Relaxed structures from a DFT study of these cases:
- Pt in place of one Si atom in the top plane of the Si-terminated PtSi(011) surface; axes b < a < c
- Pt in place of one Si atom 1.9 Å below the Si-terminated PtSi(011) surface; axes b < a < c
- Pt in place of one Si atom 3.1 Å below the Si-terminated PtSi(011) surface; axes b < a < c
- Pt in place of one Si atom 5.1 Å below the Si-terminated PtSi(011) surface; axes b < a < c

They can include metastable forms, forms that only their symmetry keeps from distorting, and reference structures, such as a clean host or a free molecule. Many lattices were held, and may come from another functional. Learned potentials proposed many of the starting structures, and made any amorphous part.

A slab (33 Pt and 31 Si atoms), relaxed in rev-vdW-DF2 with the first 20 atoms held:
64
Lattice="8.9815 0 0 -1.863 8.7861 0 0 0 24.9" pbc="T T F"
Si 0.197 2.176 5.5
Si 5.962 3.749 5.5
Si 3.756 6.569 5.5
Si 0.54 8.143 5.5
Pt 2.426 1.629 6.359
Pt 6.959 1.682 6.359
Pt 5.985 6.022 6.359
Pt 1.537 6.075 6.359
Pt -0.69 4.241 6.709
Pt 3.758 4.189 6.709
Pt -1.664 8.582 6.709
Pt 2.869 8.634 6.709
Si 4.755 2.121 7.567
Si 1.539 3.695 7.567
Si -0.667 6.514 7.567
Si 5.098 8.088 7.567
Si 1.659 0.991 8.597
Si 7.425 2.565 8.597
Si 5.218 5.384 8.597
Si 2.002 6.958 8.597
Pt 3.85 0.46 9.525
Pt 8.405 0.517 9.541
Pt 2.973 4.904 9.499
Pt 7.424 4.87 9.501
Pt 5.197 3.04 9.786
Pt 0.727 3.074 9.789
Pt -0.236 7.439 9.818
Pt 4.279 7.464 9.788
Si 6.168 0.954 10.624
Si 2.971 2.56 10.623
Si 0.749 5.35 10.622
Si 6.529 6.967 10.641
Si 6.615 4.247 11.722
Si 3.425 5.829 11.717
Si -0.146 1.372 11.783
Si 1.172 8.619 11.757
Pt -0.157 3.69 12.591
Pt 4.387 3.754 12.574
Pt 3.424 8.106 12.602
Pt 2.137 1.928 12.773
Pt 6.602 1.872 12.808
Pt 1.211 6.261 12.792
Pt 5.73 6.329 12.815
Pt -1.009 8.178 12.846
Si 4.36 1.447 13.71
Si 2.117 4.164 13.71
Si -1.026 5.807 13.732
Si 5.677 8.589 13.806
Si 4.754 4.754 14.846
Si 7.974 3.165 14.876
Si 2.61 7.563 14.88
Si 1.103 0.25 15.285
Pt 0.422 6.926 15.442
Pt 5.605 2.635 15.542
Pt 1.272 2.663 15.604
Pt 4.797 7.072 15.602
Pt 3.454 0.828 15.825
Pt 7.821 1.012 15.833
Pt 7.003 5.133 15.793
Pt 2.564 5.18 15.811
Si 5.721 0.284 16.742
Si 3.511 3.131 16.726
Si 0.254 4.824 16.683
Pt 7.186 7.606 16.851

A slab (33 Pt and 31 Si atoms), relaxed in rev-vdW-DF2 with the first 20 atoms held:
64
Lattice="8.9815 0 0 -1.863 8.7861 0 0 0 24.9" pbc="T T F"
Si 0.197 2.176 5.5
Si 5.962 3.749 5.5
Si 3.756 6.569 5.5
Si 0.54 8.143 5.5
Pt 2.426 1.629 6.359
Pt 6.959 1.682 6.359
Pt 5.985 6.022 6.359
Pt 1.537 6.075 6.359
Pt -0.69 4.241 6.709
Pt 3.758 4.189 6.709
Pt -1.664 8.582 6.709
Pt 2.869 8.634 6.709
Si 4.755 2.121 7.567
Si 1.539 3.695 7.567
Si -0.667 6.514 7.567
Si 5.098 8.088 7.567
Si 1.659 0.991 8.597
Si 7.425 2.565 8.597
Si 5.218 5.384 8.597
Si 2.002 6.958 8.597
Pt 3.864 0.476 9.528
Pt 8.394 0.524 9.518
Pt 2.984 4.915 9.517
Pt 7.406 4.859 9.549
Pt -0.214 7.425 9.725
Pt 5.203 3.038 9.801
Pt 0.715 3.077 9.793
Pt 4.289 7.477 9.816
Si 2.975 2.588 10.612
Si 0.746 5.352 10.629
Si 6.52 6.935 10.642
Si 6.168 0.956 10.662
Si 3.408 5.863 11.748
Si -0.136 1.411 11.787
Si 6.597 4.257 11.773
Si 1.182 8.679 11.761
Pt -1.044 8.001 12.361
Pt -0.188 3.714 12.666
Pt 4.384 3.814 12.651
Pt 3.375 8.15 12.675
Pt 6.602 1.871 12.842
Pt 2.142 2.007 12.752
Pt 1.202 6.259 12.807
Pt 5.663 6.352 12.88
Si 4.332 1.496 13.744
Si -1.028 5.865 13.721
Si 2.077 4.188 13.807
Si 5.845 8.66 13.829
Pt 0.96 0.419 14.774
Si 4.718 4.839 14.907
Si 2.471 7.633 14.947
Si 7.945 3.153 15.01
Pt 5.594 2.749 15.588
Pt 0.298 6.891 15.606
Pt 4.751 7.153 15.633
Pt 1.25 2.865 15.743
Pt 3.411 0.928 15.834
Pt 6.967 5.288 15.819
Pt 2.561 5.317 15.875
Pt 7.609 0.967 16.042
Si 7.068 7.706 16.298
Si 5.499 0.359 16.845
Si 3.497 3.224 16.771
Si 0.238 4.794 16.792

A slab (33 Pt and 31 Si atoms), relaxed in rev-vdW-DF2 with the first 20 atoms held:
64
Lattice="8.9815 0 0 -1.863 8.7861 0 0 0 24.9" pbc="T T F"
Si 0.197 2.176 5.5
Si 5.962 3.749 5.5
Si 3.756 6.569 5.5
Si 0.54 8.143 5.5
Pt 2.426 1.629 6.359
Pt 6.959 1.682 6.359
Pt 5.985 6.022 6.359
Pt 1.537 6.075 6.359
Pt -0.69 4.241 6.709
Pt 3.758 4.189 6.709
Pt -1.664 8.582 6.709
Pt 2.869 8.634 6.709
Si 4.755 2.121 7.567
Si 1.539 3.695 7.567
Si -0.667 6.514 7.567
Si 5.098 8.088 7.567
Si 1.659 0.991 8.597
Si 7.425 2.565 8.597
Si 5.218 5.384 8.597
Si 2.002 6.958 8.597
Pt 8.393 0.523 9.507
Pt 2.966 4.899 9.499
Pt 7.412 4.851 9.504
Pt 3.845 0.466 9.557
Pt 4.302 7.455 9.742
Pt 5.184 3.021 9.807
Pt 0.731 3.072 9.813
Pt -0.22 7.443 9.769
Si 0.735 5.362 10.621
Si 6.548 6.961 10.625
Si 6.143 0.935 10.666
Si 2.979 2.556 10.705
Si -0.176 1.468 11.715
Si 6.566 4.258 11.715
Si 3.394 5.758 11.714
Si 1.257 8.779 11.897
Pt 3.478 8.001 12.423
Pt -0.203 3.816 12.6
Pt 4.356 3.775 12.647
Pt -1.033 8.16 12.575
Pt 6.683 1.946 12.778
Pt 1.949 1.955 12.825
Pt 1.193 6.284 12.81
Pt 5.732 6.324 12.809
Si 2.123 4.178 13.714
Si -1.037 5.902 13.723
Si 5.639 8.616 13.655
Pt 4.387 1.221 14.024
Si 2.432 7.661 14.73
Si 1.188 0.497 14.898
Si 7.872 3.277 14.898
Si 4.721 4.802 14.889
Pt 1.127 2.825 15.636
Pt 0.234 7.127 15.561
Pt 4.723 7.165 15.576
Pt 7.875 0.94 15.748
Pt 2.455 5.35 15.769
Pt 6.96 5.401 15.829
Pt 5.699 2.85 15.866
Si 5.487 0.493 16.241
Pt 3.116 0.97 16.366
Si 3.412 3.295 16.703
Si 0.201 4.866 16.733
Si 7 7.691 16.693

A slab (33 Pt and 31 Si atoms), relaxed in rev-vdW-DF2 with the first 20 atoms held:
64
Lattice="8.9815 0 0 -1.863 8.7861 0 0 0 24.9" pbc="T T F"
Si 0.197 2.176 5.5
Si 5.962 3.749 5.5
Si 3.756 6.569 5.5
Si 0.54 8.143 5.5
Pt 2.426 1.629 6.359
Pt 6.959 1.682 6.359
Pt 5.985 6.022 6.359
Pt 1.537 6.075 6.359
Pt -0.69 4.241 6.709
Pt 3.758 4.189 6.709
Pt -1.664 8.582 6.709
Pt 2.869 8.634 6.709
Si 4.755 2.121 7.567
Si 1.539 3.695 7.567
Si -0.667 6.514 7.567
Si 5.098 8.088 7.567
Si 1.659 0.991 8.597
Si 7.425 2.565 8.597
Si 5.218 5.384 8.597
Si 2.002 6.958 8.597
Pt 3.98 0.515 9.273
Pt 8.383 0.555 9.537
Pt 7.403 4.834 9.521
Pt 2.929 4.931 9.498
Pt -0.264 7.434 9.717
Pt 0.774 3.073 9.842
Pt 5.145 3.069 9.824
Pt 4.326 7.452 9.778
Si 6.116 0.947 10.643
Si 0.716 5.401 10.637
Si 6.544 6.958 10.674
Si 2.95 2.328 10.784
Pt 2.978 0.066 11.714
Si 6.497 4.251 11.713
Si 3.283 5.878 11.717
Si -0.201 1.475 11.774
Pt -0.307 3.767 12.631
Pt 4.235 3.789 12.57
Pt 3.563 8.097 12.568
Pt -1.282 8.156 12.686
Pt 6.509 1.947 12.844
Pt 1.095 6.288 12.841
Pt 5.641 6.236 12.855
Pt 1.875 2.089 13.103
Si 4.208 1.353 13.455
Si -1.11 5.861 13.74
Si 5.589 8.605 13.747
Si 2.032 4.301 13.751
Si 2.408 7.602 14.779
Si 1.076 0.46 14.917
Si 7.853 3.229 14.94
Si 4.642 4.802 14.874
Pt 5.579 2.703 15.612
Pt 0.143 7.089 15.582
Pt 4.686 7.148 15.604
Pt 3.363 0.958 15.682
Pt 7.805 0.924 15.825
Pt 1.112 2.781 15.784
Pt 2.394 5.324 15.826
Pt 6.886 5.326 15.833
Si 5.537 0.397 16.683
Si 3.401 3.23 16.723
Si 6.929 7.626 16.749
Si 0.14 4.835 16.804
